Relaxed structures: Fm-3m PbF2(111) on Fm-3m Rb2Se(111)

7 cells of PbF2(111) on 4 of Rb2Se(111), with [3-1-2] along [10-1]; the film is strained by +2.5% and +2.5% in the plane and −2.6% along its normal. The learned potential PET-MAD placed the film on the substrate, for up to three pairs of terminations. DFT then relaxed up to 6 Å on each side of the interface, with the rest of the substrate held and the rest of the film rigid, and the same atoms of each slab alone.

The interface (84 F, 42 Pb, 32 Rb and 16 Se atoms), relaxed in r2SCAN+rVV10:
174
Lattice="11.3034 0 0 -5.6517 9.789 0 0 0 50.4" pbc="T T F"
Rb -0.002 3.27 7.234
Rb 5.649 3.27 7.234
Rb -2.828 8.164 7.234
Rb 2.823 8.164 7.234
Se -0.002 0.01 8.406
Se 5.649 0.01 8.406
Se -2.828 4.905 8.406
Se 2.823 4.905 8.406
Rb 2.827 1.638 9.613
Rb 8.478 1.638 9.613
Rb 0.001 6.532 9.613
Rb 5.653 6.532 9.613
Rb 0 0 11.909
Rb 5.652 0 11.909
Rb -2.826 4.894 11.909
Rb 2.826 4.894 11.909
Se 2.826 1.632 13.062
Se 8.477 1.632 13.062
Se 0 6.526 13.062
Se 5.652 6.526 13.062
Rb 0 3.263 14.216
Rb 5.652 3.263 14.216
Rb -2.826 8.158 14.216
Rb 2.826 8.158 14.216
Rb 2.826 1.632 16.523
Rb 8.477 1.632 16.523
Rb 0 6.526 16.523
Rb 5.652 6.526 16.523
Se 0 3.263 17.677
Se 5.652 3.263 17.677
Se -2.826 8.158 17.677
Se 2.826 8.158 17.677
Rb 0 0 18.83
Rb 5.652 0 18.83
Rb -2.826 4.894 18.83
Rb 2.826 4.894 18.83
Rb 2.8 8.159 21.079
Rb 5.606 3.268 21.154
Rb -0.061 3.197 21.287
Rb -2.787 8.149 21.261
Se 2.695 4.893 22.142
Se 5.664 0.033 22.191
Se 8.424 4.867 22.473
Se -5.577 9.718 22.464
Rb 5.453 6.454 23.074
Rb 0.048 6.55 23.149
Rb 8.411 1.498 23.192
Rb 2.925 1.756 23.435
F 0.279 2.363 25.09
F 4.445 3.57 25.24
F -2.34 9.194 25.209
F 4.966 7.755 25.412
Pb -4.94 9.691 25.457
F 7.524 0.789 25.664
F 1.05 6.431 25.65
Pb 5.175 1.194 26.014
Pb 1.958 4.134 25.966
Pb -1.699 7.069 26.139
Pb 2.6 8.228 26.056
Pb 9.297 2.901 26.178
Pb 5.955 5.263 26.222
F 10.039 0.492 26.801
F 2.708 1.881 26.802
F 8.357 5.016 26.825
F 6.54 3.065 26.91
F -0.341 4.318 26.917
F 3.583 5.841 26.876
F -3.857 7.541 26.856
F 0.065 8.73 26.859
F 2.636 8.265 28.349
F 5.102 1.23 28.45
F -1.404 6.968 28.448
F 9.169 2.689 28.478
F 1.894 4.133 28.478
F 5.845 5.427 28.504
F -4.617 9.702 28.711
Pb 2.624 1.742 29.214
Pb 10.028 0.351 29.288
Pb -0.581 4.609 29.328
Pb 3.433 5.89 29.334
Pb -3.849 7.433 29.319
Pb 0.226 8.795 29.334
Pb 6.729 3.135 29.365
F 7.502 0.83 30.114
F 0.236 2.228 30.114
F 4.273 3.626 30.114
F 8.31 5.025 30.114
F 1.043 6.423 30.114
F 5.08 7.822 30.114
F -2.186 9.22 30.114
F 9.924 0.363 31.841
F 2.658 1.762 31.841
F 6.695 3.16 31.841
F -0.572 4.559 31.841
F 3.465 5.957 31.841
F -3.801 7.356 31.841
F 0.236 8.754 31.841
Pb 7.503 0.829 32.636
Pb 0.237 2.228 32.636
Pb 4.274 3.626 32.636
Pb 8.311 5.025 32.636
Pb 1.044 6.423 32.636
Pb 5.081 7.822 32.636
Pb -2.185 9.22 32.636
F 5.08 1.296 33.429
F 9.117 2.694 33.429
F 1.851 4.093 33.429
F 5.887 5.491 33.429
F -1.379 6.889 33.429
F 2.658 8.288 33.429
F -4.609 9.686 33.429
F 7.502 0.83 35.156
F 0.236 2.228 35.156
F 4.273 3.626 35.156
F 8.31 5.025 35.156
F 1.043 6.423 35.156
F 5.08 7.822 35.156
F -2.186 9.22 35.156
Pb 5.081 1.296 35.951
Pb 9.118 2.694 35.951
Pb 1.851 4.092 35.951
Pb 5.888 5.491 35.951
Pb -1.378 6.889 35.951
Pb 2.659 8.288 35.951
Pb -4.608 9.686 35.951
F 9.924 0.363 36.743
F 2.658 1.762 36.743
F 6.695 3.16 36.743
F -0.572 4.559 36.743
F 3.465 5.957 36.743
F -3.801 7.356 36.743
F 0.236 8.754 36.743
F 5.08 1.296 38.471
F 9.117 2.694 38.471
F 1.851 4.093 38.471
F 5.887 5.491 38.471
F -1.379 6.889 38.471
F 2.658 8.288 38.471
F -4.609 9.686 38.471
Pb 9.921 0.358 39.289
Pb 2.655 1.757 39.289
Pb 6.691 3.155 39.289
Pb -0.575 4.554 39.289
Pb 3.462 5.952 39.289
Pb -3.805 7.351 39.289
Pb 0.232 8.749 39.289
F 7.503 0.826 40.181
F 0.236 2.225 40.181
F 4.273 3.623 40.181
F 8.31 5.022 40.181
F 1.043 6.42 40.181
F 5.08 7.819 40.181
F -2.186 9.217 40.181
F 9.926 0.363 41.705
F 2.659 1.762 41.705
F 6.696 3.16 41.705
F -0.57 4.558 41.705
F 3.467 5.957 41.705
F -3.8 7.355 41.705
F 0.237 8.754 41.705
Pb 7.498 0.813 42.58
Pb 0.231 2.212 42.58
Pb 4.268 3.61 42.58
Pb 8.305 5.008 42.58
Pb 1.038 6.407 42.58
Pb 5.075 7.805 42.58
Pb -2.191 9.204 42.58
F 5.079 1.293 43.104
F 9.116 2.692 43.104
F 1.849 4.09 43.104
F 5.886 5.488 43.104
F -1.38 6.887 43.104
F 2.657 8.285 43.104
F -4.609 9.684 43.104

The strained slab of Fm-3m PbF2(111) alone (84 F and 42 Pb atoms), relaxed in r2SCAN+rVV10:
126
Lattice="11.3034 0 0 -5.6517 9.789 0 0 0 30.72" pbc="T T F"
F 7.492 0.822 6.601
F 0.228 2.224 6.594
F 4.262 3.621 6.6
F 8.301 5.016 6.601
F 1.037 6.421 6.594
F 5.079 7.811 6.596
F -2.195 9.214 6.604
Pb 5.06 1.289 7.108
Pb 9.099 2.683 7.11
Pb 1.832 4.082 7.11
Pb 5.868 5.478 7.107
Pb -1.399 6.88 7.11
Pb 2.644 8.282 7.108
Pb -4.627 9.681 7.108
F 9.915 0.355 7.964
F 2.647 1.752 7.969
F 6.683 3.153 7.96
F -0.584 4.548 7.963
F 3.453 5.949 7.963
F -3.817 7.346 7.963
F 0.224 8.746 7.962
F 5.07 1.282 9.489
F 9.109 2.68 9.492
F 1.843 4.079 9.49
F 5.879 5.471 9.488
F -1.391 6.879 9.488
F 2.653 8.275 9.492
F -4.615 9.678 9.49
Pb 9.917 0.356 10.376
Pb 2.65 1.752 10.38
Pb 6.684 3.148 10.374
Pb -0.584 4.551 10.375
Pb 3.457 5.945 10.378
Pb -3.813 7.346 10.379
Pb 0.222 8.744 10.377
F 7.492 0.822 11.181
F 0.225 2.22 11.181
F 4.262 3.619 11.181
F 8.299 5.017 11.181
F 1.033 6.416 11.181
F 5.07 7.814 11.181
F -2.197 9.212 11.181
F 9.914 0.356 12.909
F 2.648 1.754 12.909
F 6.685 3.152 12.909
F -0.582 4.551 12.909
F 3.455 5.949 12.909
F -3.811 7.348 12.909
F 0.226 8.746 12.909
Pb 7.493 0.822 13.704
Pb 0.226 2.22 13.704
Pb 4.263 3.619 13.704
Pb 8.3 5.017 13.704
Pb 1.034 6.415 13.704
Pb 5.071 7.814 13.704
Pb -2.196 9.212 13.704
F 5.07 1.288 14.496
F 9.107 2.686 14.496
F 1.84 4.085 14.496
F 5.877 5.483 14.496
F -1.389 6.882 14.496
F 2.648 8.28 14.496
F -4.619 9.678 14.496
F 7.492 0.822 16.223
F 0.226 2.22 16.223
F 4.262 3.619 16.223
F 8.299 5.017 16.223
F 1.033 6.416 16.223
F 5.07 7.814 16.223
F -2.197 9.212 16.223
Pb 5.071 1.288 17.018
Pb 9.108 2.686 17.018
Pb 1.841 4.085 17.018
Pb 5.878 5.483 17.018
Pb -1.388 6.882 17.018
Pb 2.649 8.28 17.018
Pb -4.618 9.678 17.018
F 9.914 0.356 17.811
F 2.648 1.754 17.811
F 6.685 3.152 17.811
F -0.582 4.551 17.811
F 3.455 5.949 17.811
F -3.811 7.348 17.811
F 0.225 8.746 17.811
F 5.07 1.288 19.538
F 9.107 2.686 19.538
F 1.84 4.085 19.538
F 5.877 5.483 19.538
F -1.389 6.882 19.538
F 2.648 8.28 19.538
F -4.619 9.678 19.538
Pb 9.911 0.351 20.357
Pb 2.644 1.749 20.357
Pb 6.681 3.148 20.357
Pb -0.585 4.546 20.357
Pb 3.452 5.945 20.357
Pb -3.815 7.343 20.357
Pb 0.222 8.741 20.357
F 7.492 0.819 21.248
F 0.226 2.217 21.248
F 4.263 3.616 21.248
F 8.3 5.014 21.248
F 1.033 6.412 21.248
F 5.07 7.811 21.248
F -2.196 9.209 21.248
F 9.915 0.355 22.772
F 2.649 1.754 22.772
F 6.686 3.152 22.772
F -0.581 4.551 22.772
F 3.456 5.949 22.772
F -3.81 7.348 22.772
F 0.227 8.746 22.772
Pb 7.487 0.805 23.648
Pb 0.221 2.204 23.648
Pb 4.258 3.602 23.648
Pb 8.295 5.001 23.648
Pb 1.028 6.399 23.648
Pb 5.065 7.798 23.648
Pb -2.201 9.196 23.648
F 5.069 1.285 24.171
F 9.106 2.684 24.171
F 1.839 4.082 24.171
F 5.876 5.481 24.171
F -1.39 6.879 24.171
F 2.647 8.278 24.171
F -4.62 9.676 24.171
